Relaxed structures from a DFT study of the fcc Cu(111) / 6.8 C atoms per nm² / hcp Ru(0001) junction

They can include metastable forms and reference structures, such as a clean host or a free molecule. Learned potentials proposed many of the starting structures, and made any amorphous part.

The stack (C5Cu65Ru60), relaxed in r2SCAN under constraints:
130
Lattice="9.2419 0 0 -4.621 8.0038 0 0 0 33" pbc="T T F"
Cu 5.332 0.205 6.5
Cu 2.844 0.821 6.5
Cu 0.355 1.437 6.5
Cu 7.109 2.052 6.5
Cu 4.621 2.668 6.5
Cu 2.133 3.284 6.5
Cu -0.355 3.899 6.5
Cu 6.398 4.515 6.5
Cu 3.91 5.131 6.5
Cu 1.422 5.746 6.5
Cu -1.066 6.362 6.5
Cu -3.555 6.978 6.5
Cu 3.199 7.593 6.5
Cu 1.422 0.41 8.544
Cu 8.176 1.026 8.544
Cu 5.687 1.642 8.544
Cu 3.199 2.257 8.544
Cu 0.711 2.873 8.544
Cu -1.777 3.489 8.544
Cu 4.976 4.104 8.544
Cu 2.488 4.72 8.544
Cu 0 5.336 8.544
Cu -2.488 5.952 8.544
Cu 4.266 6.567 8.544
Cu 1.777 7.183 8.544
Cu -0.711 7.799 8.544
Cu 6.759 0.609 10.574
Cu 4.255 1.22 10.575
Cu 1.774 1.853 10.587
Cu -0.706 2.455 10.574
Cu 6.036 3.071 10.573
Cu 3.543 3.697 10.583
Cu 1.066 4.305 10.587
Cu -1.429 4.911 10.578
Cu 5.331 5.531 10.597
Cu 2.848 6.155 10.584
Cu 0.357 6.762 10.567
Cu -2.147 7.386 10.571
Cu 4.62 7.999 10.59
Cu 5.343 0.193 12.591
Cu 2.815 0.823 12.625
Cu 0.356 1.428 12.635
Cu 7.128 2.063 12.602
Cu 4.593 2.668 12.594
Cu -0.354 3.878 12.623
Cu 6.407 4.482 12.646
Cu 1.449 5.742 12.621
Cu -1.081 6.362 12.58
Cu -3.57 6.975 12.644
Cu 2.135 3.292 12.669
Cu 3.897 5.128 12.654
Cu 3.194 7.581 12.653
Cu 5.745 1.694 14.552
Cu -0.004 5.349 14.572
Cu -2.473 5.967 14.648
Cu -0.747 7.816 14.596
Cu 1.414 0.373 14.743
Cu 8.064 1.004 14.677
Cu 3.203 2.229 14.721
Cu 0.766 2.802 14.715
Cu 4.952 4.049 14.67
Cu 1.769 7.171 14.719
Cu -1.755 3.506 14.793
Cu 2.511 4.683 14.81
Cu 4.191 6.565 14.763
C 5.393 5.446 15.923
C 4.552 1.467 16.036
C 0.007 4.023 16.043
C 0.177 6.768 16.015
C 0.151 1.212 16.05
Ru 3.823 0.046 17.236
Ru 6.186 1.397 17.223
Ru -0.808 2.656 17.191
Ru 6.149 4.072 17.233
Ru -0.801 5.402 17.168
Ru 3.835 5.355 17.201
Ru 3.801 7.99 17.235
Ru 1.612 1.351 17.304
Ru 3.803 2.767 17.274
Ru 1.6 4.037 17.254
Ru -3.089 6.704 17.253
Ru 1.623 6.698 17.308
Ru 2.309 0.048 19.438
Ru 6.914 0.054 19.377
Ru -0.001 1.374 19.411
Ru 4.621 1.38 19.406
Ru 2.299 2.72 19.405
Ru 6.934 2.699 19.392
Ru -0.016 4.045 19.372
Ru 4.626 4.041 19.384
Ru -2.311 5.383 19.371
Ru 2.288 5.362 19.436
Ru -0.004 6.705 19.398
Ru 4.607 6.718 19.374
Ru 3.856 0.042 21.546
Ru 8.464 0.044 21.537
Ru -0.773 2.713 21.537
Ru 3.848 2.71 21.542
Ru -0.77 5.377 21.54
Ru 3.852 5.379 21.517
Ru 1.54 1.378 21.582
Ru 6.163 1.381 21.575
Ru 1.533 4.043 21.576
Ru 6.167 4.045 21.564
Ru -3.079 6.708 21.563
Ru 1.541 6.716 21.576
Ru 2.307 0.043 23.688
Ru 6.928 0.043 23.688
Ru -0.004 1.377 23.688
Ru 4.617 1.377 23.688
Ru 2.307 2.711 23.688
Ru 6.928 2.711 23.688
Ru -0.004 4.045 23.688
Ru 4.617 4.045 23.688
Ru -2.314 5.379 23.688
Ru 2.307 5.379 23.688
Ru -0.004 6.713 23.688
Ru 4.617 6.713 23.688
Ru 3.847 0.043 25.835
Ru 8.468 0.043 25.835
Ru 1.537 1.377 25.835
Ru 6.158 1.377 25.835
Ru -0.774 2.711 25.835
Ru 3.847 2.711 25.835
Ru 1.537 4.045 25.835
Ru 6.158 4.045 25.835
Ru -0.774 5.379 25.835
Ru 3.847 5.379 25.835
Ru -3.084 6.713 25.835
Ru 1.537 6.713 25.835

The stack (C5Cu65Ru60), relaxed in r2SCAN under constraints:
130
Lattice="9.2419 0 0 -4.621 8.0038 0 0 0 33" pbc="T T F"
Cu 5.332 0.205 6.5
Cu 2.844 0.821 6.5
Cu 0.355 1.437 6.5
Cu 7.109 2.052 6.5
Cu 4.621 2.668 6.5
Cu 2.133 3.284 6.5
Cu -0.355 3.899 6.5
Cu 6.398 4.515 6.5
Cu 3.91 5.131 6.5
Cu 1.422 5.746 6.5
Cu -1.066 6.362 6.5
Cu -3.555 6.978 6.5
Cu 3.199 7.593 6.5
Cu 1.422 0.41 8.544
Cu 8.176 1.026 8.544
Cu 5.687 1.642 8.544
Cu 3.199 2.257 8.544
Cu 0.711 2.873 8.544
Cu -1.777 3.489 8.544
Cu 4.976 4.104 8.544
Cu 2.488 4.72 8.544
Cu 0 5.336 8.544
Cu -2.488 5.952 8.544
Cu 4.266 6.567 8.544
Cu 1.777 7.183 8.544
Cu -0.711 7.799 8.544
Cu 6.752 0.603 10.601
Cu 4.267 1.227 10.585
Cu 1.769 1.841 10.567
Cu -0.718 2.455 10.57
Cu 6.052 3.068 10.589
Cu 3.561 3.687 10.587
Cu 1.058 4.309 10.562
Cu -1.436 4.931 10.574
Cu 5.325 5.526 10.593
Cu 2.85 6.145 10.585
Cu 0.353 6.773 10.578
Cu -2.15 7.389 10.569
Cu 4.608 7.992 10.583
Cu 2.835 0.814 12.602
Cu 0.333 1.422 12.613
Cu 4.649 2.671 12.639
Cu 2.116 3.292 12.58
Cu -0.385 3.903 12.58
Cu 1.43 5.735 12.603
Cu -1.091 6.402 12.603
Cu -3.578 6.961 12.623
Cu 5.319 0.196 12.652
Cu 7.124 2.039 12.652
Cu 6.395 4.5 12.653
Cu 3.915 5.107 12.678
Cu 3.201 7.566 12.659
Cu 1.405 0.431 14.645
Cu 3.17 2.291 14.571
Cu 0.665 2.868 14.59
Cu -0.039 5.416 14.554
Cu 5.762 1.671 14.716
Cu -1.756 3.476 14.725
Cu 2.471 4.713 14.718
Cu -2.471 5.913 14.669
Cu 1.731 7.071 14.679
Cu 8.202 1.008 14.75
Cu 5.014 4.113 14.813
Cu 4.221 6.511 14.773
Cu -0.736 7.836 14.788
C -3.449 6.99 15.932
C 6.825 0.339 16.041
C 4.316 1.607 16.033
C 2.025 3.132 16.02
C -0.436 4.277 16.045
Ru 5.098 0.226 17.189
Ru 2.725 1.604 17.17
Ru 0.43 2.928 17.239
Ru 5.08 5.595 17.207
Ru 0.445 5.654 17.223
Ru 2.783 6.888 17.234
Ru -1.889 6.956 17.234
Ru 0.45 0.273 17.251
Ru 7.436 1.668 17.303
Ru 5.103 2.997 17.252
Ru -1.939 4.274 17.275
Ru 2.814 4.352 17.306
Ru 1.986 0.286 19.37
Ru 6.614 0.284 19.412
Ru -0.326 1.62 19.437
Ru 4.293 1.607 19.373
Ru 1.996 2.947 19.398
Ru 6.596 2.946 19.404
Ru -0.322 4.29 19.408
Ru 4.305 4.259 19.434
Ru -2.624 5.625 19.386
Ru 1.97 5.611 19.374
Ru -0.308 6.95 19.393
Ru 4.289 6.948 19.375
Ru 5.065 0.282 21.535
Ru 2.759 1.616 21.54
Ru 0.453 2.954 21.545
Ru -1.863 4.283 21.541
Ru 5.069 5.621 21.517
Ru 2.754 6.948 21.536
Ru 0.453 0.283 21.564
Ru 7.378 1.619 21.582
Ru 5.068 2.945 21.575
Ru 2.756 4.289 21.576
Ru 0.446 5.625 21.576
Ru -1.859 6.96 21.566
Ru 1.992 0.285 23.688
Ru 6.613 0.285 23.688
Ru -0.318 1.619 23.688
Ru 4.303 1.619 23.688
Ru 1.992 2.953 23.688
Ru 6.613 2.953 23.688
Ru -0.318 4.287 23.688
Ru 4.303 4.287 23.688
Ru -2.629 5.621 23.688
Ru 1.992 5.621 23.688
Ru -0.318 6.955 23.688
Ru 4.303 6.955 23.688
Ru 0.452 0.285 25.834
Ru 5.073 0.285 25.834
Ru 2.762 1.619 25.834
Ru 7.383 1.619 25.834
Ru 0.452 2.953 25.834
Ru 5.073 2.953 25.834
Ru -1.859 4.287 25.834
Ru 2.762 4.287 25.834
Ru 0.452 5.621 25.834
Ru 5.073 5.621 25.834
Ru -1.859 6.955 25.834
Ru 2.762 6.955 25.834

The stack (C5Cu65Ru60), relaxed in r2SCAN under constraints:
130
Lattice="9.2419 0 0 -4.621 8.0038 0 0 0 33" pbc="T T F"
Cu 5.332 0.205 6.5
Cu 2.844 0.821 6.5
Cu 0.355 1.437 6.5
Cu 7.109 2.052 6.5
Cu 4.621 2.668 6.5
Cu 2.133 3.284 6.5
Cu -0.355 3.899 6.5
Cu 6.398 4.515 6.5
Cu 3.91 5.131 6.5
Cu 1.422 5.746 6.5
Cu -1.066 6.362 6.5
Cu -3.555 6.978 6.5
Cu 3.199 7.593 6.5
Cu 1.422 0.41 8.544
Cu 8.176 1.026 8.544
Cu 5.687 1.642 8.544
Cu 3.199 2.257 8.544
Cu 0.711 2.873 8.544
Cu -1.777 3.489 8.544
Cu 4.976 4.104 8.544
Cu 2.488 4.72 8.544
Cu 0 5.336 8.544
Cu -2.488 5.952 8.544
Cu 4.266 6.567 8.544
Cu 1.777 7.183 8.544
Cu -0.711 7.799 8.544
Cu 6.749 0.613 10.586
Cu 4.264 1.218 10.575
Cu 1.767 1.833 10.579
Cu -0.713 2.455 10.595
Cu 6.043 3.075 10.567
Cu 3.542 3.686 10.567
Cu 1.063 4.308 10.585
Cu -1.408 4.923 10.575
Cu 5.328 5.543 10.562
Cu 2.824 6.164 10.576
Cu 0.347 6.769 10.591
Cu -2.137 7.371 10.587
Cu 4.615 7.999 10.601
Cu 5.337 0.19 12.644
Cu 2.84 0.801 12.612
Cu 7.085 2.046 12.635
Cu 4.619 2.655 12.582
Cu 2.105 3.265 12.618
Cu -0.352 3.891 12.64
Cu 6.416 4.542 12.573
Cu 3.895 5.156 12.566
Cu 1.404 5.747 12.65
Cu -3.546 6.963 12.646
Cu 0.342 1.441 12.664
Cu -1.07 6.346 12.662
Cu 3.177 7.595 12.653
Cu 5.04 4.16 14.505
Cu 3.158 2.262 14.612
Cu -1.889 3.484 14.629
Cu 2.566 4.662 14.623
Cu 1.462 0.431 14.683
Cu 8.07 1.051 14.736
Cu 5.666 1.626 14.701
Cu 4.28 6.565 14.681
Cu -0.708 7.761 14.679
Cu 0.654 2.846 14.789
Cu -0.012 5.341 14.752
Cu -2.483 5.987 14.811
Cu 1.783 7.154 14.78
C 0.03 0.03 15.928
C 4.069 1.207 16.033
C 3.942 3.948 16.039
C 1.576 5.557 16.044
C -0.708 3.935 16.061
Ru 3.143 2.618 17.238
Ru 7.73 2.608 17.234
Ru 0.874 3.998 17.23
Ru 5.513 4.022 17.225
Ru -1.511 5.365 17.232
Ru 3.174 5.361 17.206
Ru -3.738 6.699 17.211
Ru -1.482 7.938 17.236
Ru 7.782 0.016 17.256
Ru 0.842 1.322 17.25
Ru 5.549 1.306 17.313
Ru 0.827 6.754 17.323
Ru 1.616 0.012 19.393
Ru -0.698 1.341 19.388
Ru 3.926 1.332 19.423
Ru 1.623 2.691 19.411
Ru 6.23 2.689 19.368
Ru -0.683 4.004 19.407
Ru 3.928 4.006 19.403
Ru -3.001 5.329 19.411
Ru 1.621 5.345 19.421
Ru -0.717 6.667 19.379
Ru 3.935 6.662 19.365
Ru 1.614 8.002 19.467
Ru 3.159 0.001 21.543
Ru 7.788 0.006 21.549
Ru -1.469 2.677 21.54
Ru -3.772 6.677 21.541
Ru 0.849 1.344 21.567
Ru 5.469 1.347 21.563
Ru 3.158 2.675 21.567
Ru 0.846 4.006 21.567
Ru 5.465 4.009 21.579
Ru -1.464 5.34 21.553
Ru 3.16 5.339 21.554
Ru 0.843 6.671 21.587
Ru 1.614 0.006 23.692
Ru 6.235 0.006 23.692
Ru -0.697 1.34 23.692
Ru 3.924 1.34 23.692
Ru 1.614 2.674 23.692
Ru 6.235 2.674 23.692
Ru -0.697 4.008 23.692
Ru 3.924 4.008 23.692
Ru -3.007 5.342 23.692
Ru 1.614 5.342 23.692
Ru -0.697 6.676 23.692
Ru 3.924 6.676 23.692
Ru 3.154 0.006 25.839
Ru 7.775 0.006 25.839
Ru 0.843 1.34 25.839
Ru 5.464 1.34 25.839
Ru -1.467 2.674 25.839
Ru 3.154 2.674 25.839
Ru 0.843 4.008 25.839
Ru 5.464 4.008 25.839
Ru -1.467 5.342 25.839
Ru 3.154 5.342 25.839
Ru -3.778 6.676 25.839
Ru 0.843 6.676 25.839

The stack (C5Cu65Ru60), relaxed in r2SCAN under constraints:
130
Lattice="9.2419 0 0 -4.621 8.0038 0 0 0 33" pbc="T T F"
Cu 5.332 0.205 6.5
Cu 2.844 0.821 6.5
Cu 0.355 1.437 6.5
Cu 7.109 2.052 6.5
Cu 4.621 2.668 6.5
Cu 2.133 3.284 6.5
Cu -0.355 3.899 6.5
Cu 6.398 4.515 6.5
Cu 3.91 5.131 6.5
Cu 1.422 5.746 6.5
Cu -1.066 6.362 6.5
Cu -3.555 6.978 6.5
Cu 3.199 7.593 6.5
Cu 1.422 0.41 8.544
Cu 8.176 1.026 8.544
Cu 5.687 1.642 8.544
Cu 3.199 2.257 8.544
Cu 0.711 2.873 8.544
Cu -1.777 3.489 8.544
Cu 4.976 4.104 8.544
Cu 2.488 4.72 8.544
Cu 0 5.336 8.544
Cu -2.488 5.952 8.544
Cu 4.266 6.567 8.544
Cu 1.777 7.183 8.544
Cu -0.711 7.799 8.544
Cu 6.74 0.61 10.592
Cu 4.273 1.213 10.596
Cu 1.78 1.837 10.562
Cu -0.719 2.471 10.577
Cu 6.043 3.07 10.554
Cu 3.564 3.688 10.566
Cu 1.057 4.317 10.595
Cu -1.419 4.929 10.577
Cu 5.315 5.527 10.565
Cu 2.824 6.141 10.603
Cu 0.37 6.774 10.623
Cu -2.14 7.37 10.577
Cu 4.604 7.994 10.563
Cu 2.849 0.779 12.608
Cu 0.343 1.429 12.57
Cu 7.074 2.067 12.608
Cu 4.646 2.664 12.599
Cu 2.162 3.299 12.569
Cu 6.392 4.491 12.576
Cu 3.881 5.125 12.647
Cu -1.036 6.358 12.637
Cu -3.599 6.952 12.582
Cu 3.156 7.57 12.622
Cu -0.368 3.921 12.651
Cu 5.345 0.214 12.75
Cu 1.409 5.732 12.753
Cu 0.842 2.874 14.544
Cu -2.493 5.852 14.532
Cu 1.382 0.339 14.6
Cu 8.059 1.054 14.551
Cu 3.258 2.25 14.554
Cu -1.803 3.48 14.716
Cu 4.991 4.188 14.661
Cu 4.196 6.559 14.694
Cu -0.708 7.731 14.78
Cu 5.655 1.624 14.874
Cu 2.471 4.783 14.853
Cu 0.009 5.296 14.887
Cu 1.706 7.156 14.907
C 8.918 0.137 15.998
C 2.028 1.7 15.972
C 4.488 2.966 16.03
C -0.398 3.078 16.021
C -2.383 6.956 16.046
Ru 1.298 0.294 17.219
Ru 3.627 1.611 17.184
Ru 8.172 1.614 17.192
Ru 1.279 3.04 17.178
Ru 3.625 4.355 17.213
Ru 5.933 5.612 17.208
Ru 1.331 5.672 17.244
Ru 5.895 0.281 17.285
Ru 5.981 2.973 17.261
Ru -1.056 4.362 17.282
Ru -0.908 6.949 17.279
Ru 3.531 6.906 17.26
Ru 2.084 4.307 19.347
Ru 4.37 0.312 19.368
Ru 8.994 0.31 19.403
Ru 6.689 1.63 19.362
Ru 2.058 1.657 19.377
Ru -0.243 2.968 19.409
Ru 4.373 2.978 19.41
Ru 6.678 4.32 19.381
Ru -0.225 5.627 19.403
Ru 4.39 5.645 19.35
Ru -2.544 6.966 19.421
Ru 2.054 6.984 19.41
Ru 3.608 1.643 21.546
Ru 8.228 1.64 21.55
Ru 5.919 2.974 21.541
Ru 3.611 4.314 21.541
Ru 1.31 5.64 21.539
Ru -1.008 6.979 21.544
Ru 3.612 6.974 21.538
Ru 1.301 0.309 21.551
Ru 5.918 0.311 21.567
Ru 1.302 2.978 21.559
Ru -1.012 4.301 21.551
Ru 5.922 5.643 21.566
Ru 4.378 0.307 23.68
Ru 8.999 0.307 23.68
Ru 2.067 1.641 23.68
Ru 6.688 1.641 23.68
Ru -0.243 2.975 23.68
Ru 4.378 2.975 23.68
Ru 2.067 4.309 23.68
Ru 6.688 4.309 23.68
Ru -0.243 5.643 23.68
Ru 4.378 5.643 23.68
Ru -2.554 6.977 23.68
Ru 2.067 6.977 23.68
Ru 1.297 0.307 25.826
Ru 5.918 0.307 25.826
Ru 3.607 1.641 25.826
Ru 8.228 1.641 25.826
Ru 1.297 2.975 25.826
Ru 5.918 2.975 25.826
Ru -1.014 4.309 25.826
Ru 3.607 4.309 25.826
Ru 1.297 5.643 25.826
Ru 5.918 5.643 25.826
Ru -1.014 6.977 25.826
Ru 3.607 6.977 25.826

The stack (C5Cu64Ru60), relaxed in r2SCAN under constraints:
129
Lattice="9.2419 0 0 -4.621 8.0038 0 0 0 33" pbc="T T F"
Cu 5.332 0.205 6.5
Cu 2.844 0.821 6.5
Cu 0.355 1.437 6.5
Cu 7.109 2.052 6.5
Cu 4.621 2.668 6.5
Cu 2.133 3.284 6.5
Cu -0.355 3.899 6.5
Cu 6.398 4.515 6.5
Cu 3.91 5.131 6.5
Cu 1.422 5.746 6.5
Cu -1.066 6.362 6.5
Cu -3.555 6.978 6.5
Cu 3.199 7.593 6.5
Cu 1.422 0.41 8.544
Cu 8.176 1.026 8.544
Cu 5.687 1.642 8.544
Cu 3.199 2.257 8.544
Cu 0.711 2.873 8.544
Cu -1.777 3.489 8.544
Cu 4.976 4.104 8.544
Cu 2.488 4.72 8.544
Cu 0 5.336 8.544
Cu -2.488 5.952 8.544
Cu 4.266 6.567 8.544
Cu 1.777 7.183 8.544
Cu -0.711 7.799 8.544
Cu 5.326 5.535 10.526
Cu 9.192 0.016 10.568
Cu 6.735 0.621 10.607
Cu 4.256 1.209 10.607
Cu 1.747 1.821 10.59
Cu -0.721 2.486 10.59
Cu 6.049 3.077 10.575
Cu 3.55 3.638 10.567
Cu 1.088 4.29 10.59
Cu -1.386 4.944 10.568
Cu 2.834 6.138 10.574
Cu 0.364 6.77 10.607
Cu -2.148 7.389 10.576
Cu 6.46 4.6 12.532
Cu 3.943 5.019 12.529
Cu -3.677 6.987 12.53
Cu 5.324 0.199 12.673
Cu 2.783 0.827 12.656
Cu 0.258 1.434 12.654
Cu 7.139 2.087 12.655
Cu 4.728 2.644 12.651
Cu 2.164 3.195 12.653
Cu -0.314 3.964 12.654
Cu 1.428 5.684 12.654
Cu -1.115 6.463 12.653
Cu 3.116 7.496 12.651
Cu 1.528 1.582 14.732
Cu -0.816 2.784 14.731
Cu 1.401 4.22 14.73
Cu 3.797 0.125 14.754
Cu 8.394 0.33 14.796
Cu 6.032 1.544 14.753
Cu 3.671 2.775 14.797
Cu 5.963 3.997 14.759
Cu -0.712 5.47 14.796
Cu 3.683 5.741 14.76
Cu -2.913 6.839 14.759
Cu 1.522 6.906 14.752
C 5.326 5.524 15.9
C 5.325 0.19 15.993
C 0.758 0.298 15.959
C -1.537 4.094 15.961
C 2.897 4.182 15.959
Ru 4.542 4.16 17.115
Ru -2.341 5.529 17.117
Ru 4.535 6.888 17.115
Ru 2.299 0.218 17.162
Ru 6.908 0.188 17.162
Ru -0.086 1.569 17.176
Ru 4.537 1.559 17.165
Ru 2.218 2.817 17.178
Ru 6.864 2.797 17.164
Ru -0.014 4.188 17.175
Ru 2.194 5.557 17.163
Ru -0.086 6.826 17.164
Ru 3.023 1.523 19.293
Ru 7.632 1.517 19.291
Ru 0.704 2.858 19.284
Ru 5.329 2.865 19.271
Ru 0.7 5.532 19.292
Ru 5.324 5.525 19.294
Ru -1.615 6.859 19.27
Ru 3.02 6.852 19.27
Ru 0.71 0.189 19.358
Ru 5.325 0.19 19.373
Ru -1.61 4.186 19.359
Ru 3.011 4.198 19.36
Ru 2.249 0.188 21.486
Ru 6.871 0.186 21.468
Ru -0.064 1.521 21.471
Ru 4.558 1.528 21.469
Ru 2.248 2.86 21.471
Ru 6.865 2.857 21.488
Ru -0.067 4.193 21.47
Ru 4.559 4.191 21.47
Ru -2.376 5.528 21.471
Ru 2.246 5.529 21.487
Ru -0.069 6.858 21.47
Ru 4.555 6.858 21.472
Ru 0.702 0.19 23.603
Ru 5.323 0.19 23.603
Ru 3.012 1.524 23.603
Ru 7.633 1.524 23.603
Ru 0.702 2.857 23.603
Ru 5.323 2.857 23.603
Ru -1.609 4.191 23.603
Ru 3.012 4.191 23.603
Ru 0.702 5.525 23.603
Ru 5.323 5.525 23.603
Ru -1.609 6.859 23.603
Ru 3.012 6.859 23.603
Ru 2.242 0.19 25.75
Ru 6.863 0.19 25.75
Ru -0.068 1.524 25.75
Ru 4.553 1.524 25.75
Ru 2.242 2.857 25.75
Ru 6.863 2.857 25.75
Ru -0.068 4.191 25.75
Ru 4.553 4.191 25.75
Ru -2.379 5.525 25.75
Ru 2.242 5.525 25.75
Ru -0.068 6.859 25.75
Ru 4.553 6.859 25.75

The stack (C5Cu64Ru60), relaxed in r2SCAN under constraints:
129
Lattice="9.2419 0 0 -4.621 8.0038 0 0 0 33" pbc="T T F"
Cu 5.332 0.205 6.5
Cu 2.844 0.821 6.5
Cu 0.355 1.437 6.5
Cu 7.109 2.052 6.5
Cu 4.621 2.668 6.5
Cu 2.133 3.284 6.5
Cu -0.355 3.899 6.5
Cu 6.398 4.515 6.5
Cu 3.91 5.131 6.5
Cu 1.422 5.746 6.5
Cu -1.066 6.362 6.5
Cu -3.555 6.978 6.5
Cu 3.199 7.593 6.5
Cu 1.422 0.41 8.544
Cu 8.176 1.026 8.544
Cu 5.687 1.642 8.544
Cu 3.199 2.257 8.544
Cu 0.711 2.873 8.544
Cu -1.777 3.489 8.544
Cu 4.976 4.104 8.544
Cu 2.488 4.72 8.544
Cu 0 5.336 8.544
Cu -2.488 5.952 8.544
Cu 4.266 6.567 8.544
Cu 1.777 7.183 8.544
Cu -0.711 7.799 8.544
Cu 5.337 5.52 10.539
Cu 9.191 0.009 10.556
Cu 6.731 0.623 10.603
Cu 4.248 1.215 10.611
Cu 1.75 1.835 10.591
Cu -0.729 2.484 10.585
Cu 6.043 3.075 10.59
Cu 3.548 3.641 10.574
Cu 1.081 4.301 10.59
Cu -1.388 4.951 10.564
Cu 2.844 6.126 10.567
Cu 0.369 6.777 10.604
Cu -2.152 7.402 10.57
Cu -3.669 6.97 12.522
Cu 0.257 1.423 12.616
Cu -0.314 3.963 12.641
Cu 6.51 4.576 12.571
Cu 3.962 5.014 12.553
Cu -1.107 6.496 12.622
Cu 3.115 7.489 12.616
Cu 5.297 0.226 12.687
Cu 2.754 0.843 12.682
Cu 7.124 2.054 12.659
Cu 4.699 2.649 12.663
Cu 2.133 3.232 12.662
Cu 1.441 5.72 12.65
Cu 8.294 0.423 14.72
Cu 1.435 1.714 14.721
Cu -1.048 2.994 14.738
Cu 1.219 4.269 14.725
Cu -1.084 5.441 14.748
Cu 3.576 5.845 14.737
Cu 5.811 1.661 14.775
Cu 3.585 2.901 14.79
Cu 5.806 4.185 14.771
Cu -2.993 7.028 14.782
Cu 1.367 7.074 14.771
Cu 3.75 0.321 14.85
C 0.669 0.412 15.941
C 2.824 4.278 15.934
C 0.437 5.736 15.939
C 5.27 5.666 15.919
C 7.364 1.713 15.969
Ru -0.209 1.742 17.125
Ru 4.422 4.319 17.121
Ru 2.082 5.723 17.104
Ru 4.406 7.033 17.099
Ru -0.261 7.101 17.144
Ru 6.662 0.333 17.161
Ru 2.186 0.395 17.163
Ru 4.387 1.663 17.195
Ru 2.088 2.972 17.174
Ru 6.686 3.075 17.17
Ru -0.266 4.345 17.166
Ru -2.477 5.669 17.172
Ru 2.872 7.026 19.249
Ru 0.548 0.361 19.314
Ru 5.175 0.36 19.291
Ru 2.87 1.702 19.316
Ru 7.485 1.69 19.343
Ru 0.553 3.034 19.269
Ru 5.171 3.025 19.269
Ru -1.755 4.356 19.306
Ru 2.855 4.372 19.317
Ru 0.551 5.692 19.343
Ru 5.169 5.7 19.322
Ru -1.768 7.027 19.274
Ru -0.212 1.695 21.45
Ru 4.404 4.361 21.447
Ru -0.22 7.031 21.437
Ru 2.095 0.36 21.454
Ru 6.718 0.352 21.476
Ru 4.404 1.692 21.477
Ru 2.092 3.028 21.478
Ru 6.713 3.026 21.462
Ru -0.217 4.359 21.481
Ru -2.53 5.692 21.48
Ru 2.096 5.702 21.463
Ru 4.4 7.027 21.479
Ru 0.549 0.357 23.595
Ru 5.17 0.357 23.595
Ru 2.859 1.691 23.595
Ru 7.48 1.691 23.595
Ru 0.549 3.025 23.595
Ru 5.17 3.025 23.595
Ru -1.762 4.359 23.595
Ru 2.859 4.359 23.595
Ru 0.549 5.693 23.595
Ru 5.17 5.693 23.595
Ru -1.762 7.027 23.595
Ru 2.859 7.027 23.595
Ru 2.089 0.357 25.741
Ru 6.71 0.357 25.741
Ru -0.221 1.691 25.741
Ru 4.399 1.691 25.741
Ru 2.089 3.025 25.741
Ru 6.71 3.025 25.741
Ru -0.221 4.359 25.741
Ru 4.399 4.359 25.741
Ru -2.532 5.693 25.741
Ru 2.089 5.693 25.741
Ru -0.221 7.027 25.741
Ru 4.4 7.027 25.741
